Relaxed surfaces of ThSnPt (F-43m)

Miller indices refer to the conventional cell with roughly a = 6.8 Å. A slab's termination, or an adsorbate's site, needn't be the most stable one. Unless it was free, the lattice is the bulk crystal's, which may come from another functional.

A (100) slab with CO added as an adsorbate (1 C, 1 O, 6 Pt, 6 Sn and 6 Th atoms), relaxed in r2SCAN with the first 11 atoms held:
20
Lattice="6.7968 0 0 0 6.7968 0 0 0 25.8152" pbc="T T F"
Pt 1.699 5.098 7.245
Sn 3.464 0.066 8.236
Sn 6.731 3.333 8.236
Th 6.724 0.07 8.299
Th 3.471 3.328 8.299
Pt 1.699 1.699 9.984
Pt 5.098 5.098 9.997
Th 3.389 0 11.658
Sn 6.787 0 11.658
Th 0.009 3.398 11.658
Sn 3.408 3.398 11.658
Pt 5.12 1.69 13.33
Pt 1.689 5.121 13.345
Th 3.533 3.531 15.022
Th 6.737 6.74 15.011
Sn 6.789 3.393 15.078
Sn 3.395 6.789 15.077
Pt 1.833 1.832 16.369
C 2.432 2.426 18.097
O 2.565 2.555 19.232

A (100) slab (6 Pt, 6 Sn and 6 Th atoms), relaxed in r2SCAN with the first 11 atoms held:
18
Lattice="6.7968 0 0 0 6.7968 0 0 0 25.8152" pbc="T T F"
Pt 1.699 5.098 7.245
Sn 3.464 0.066 8.236
Sn 6.731 3.333 8.236
Th 6.724 0.07 8.299
Th 3.471 3.328 8.299
Pt 1.699 1.699 9.984
Pt 5.098 5.098 9.997
Th 3.389 0 11.658
Sn 6.787 0 11.658
Th 0.009 3.398 11.658
Sn 3.408 3.398 11.658
Pt 5.098 1.699 13.316
Pt 1.699 5.098 13.329
Th 3.472 3.469 15.015
Th 6.725 6.728 15.015
Sn 6.732 3.464 15.079
Sn 3.464 6.733 15.079
Pt 1.7 1.7 16.07
